Relaxed point defects in HfGeTe4 (Cmc21)

Each is one defect in a periodic cell, named by the atoms that it adds and removes. Nearby atoms may have rearranged, and its site needn't be the most stable one. Unless it was free, the lattice is the bulk crystal's, which may come from another functional.

One Ge vacancy (Ge9Hf10Te40), relaxed in r2SCAN+rVV10:
59
Lattice="0 0 11.0281 -9.9904 -8.0768 0 19.9807 0 0" pbc="T T T"
Te -4.04 -4.483 1.883
Te -0.022 -4.471 1.87
Te 3.987 -4.467 1.876
Te 8.047 -4.445 1.869
Te 11.94 -4.436 1.898
Te 12.028 -0.225 2.3
Te -0.017 -0.301 2.386
Te 3.975 -0.308 2.389
Te 7.939 -0.254 2.358
Te 15.993 -0.298 2.368
Hf 9.99 -2.341 2.468
Hf -2.031 -2.477 2.706
Hf 1.97 -2.464 2.723
Hf 5.982 -2.486 2.704
Hf 13.974 -2.442 2.684
Te 8.077 -1.739 4.671
Te 15.929 -1.672 4.741
Te 11.871 -1.634 4.653
Ge -2.066 -4.383 4.8
Ge 1.962 -4.371 4.802
Ge 6.039 -4.445 4.786
Te -0.051 -1.636 4.78
Te 3.999 -1.648 4.781
Ge 13.875 -4.268 4.864
Te 7.875 -6.246 5.225
Te -4.117 -6.093 5.227
Te -0.043 -6.11 5.204
Te 3.954 -6.091 5.199
Te 11.553 -5.652 5.406
Te 10.158 -3.858 7.099
Te -2.002 -3.601 7.384
Te 2.007 -3.584 7.387
Te 6.056 -3.578 7.359
Te 14.007 -3.587 7.464
Te -1.991 -7.755 7.838
Te 2.041 -7.739 7.85
Te 6.079 -7.658 7.776
Te -5.987 -7.77 7.887
Te 10.015 -7.804 7.934
Hf -3.998 -5.606 8.228
Hf 0.004 -5.591 8.202
Hf 4.023 -5.579 8.201
Hf 8.001 -5.635 8.194
Hf 12.039 -5.665 8.353
Te -5.915 -6.493 10.33
Te -1.973 -6.455 10.256
Te 9.976 -6.459 10.321
Te 1.998 -6.429 10.255
Te 5.954 -6.434 10.295
Ge -3.992 -3.705 10.326
Ge -0.003 -3.689 10.31
Ge 4.003 -3.703 10.316
Ge 7.997 -3.71 10.288
Ge 12.003 -3.683 10.332
Te 10.003 -1.909 10.558
Te -2.011 -1.954 10.731
Te 1.995 -1.959 10.745
Te 6.004 -1.969 10.729
Te 13.996 -1.947 10.724
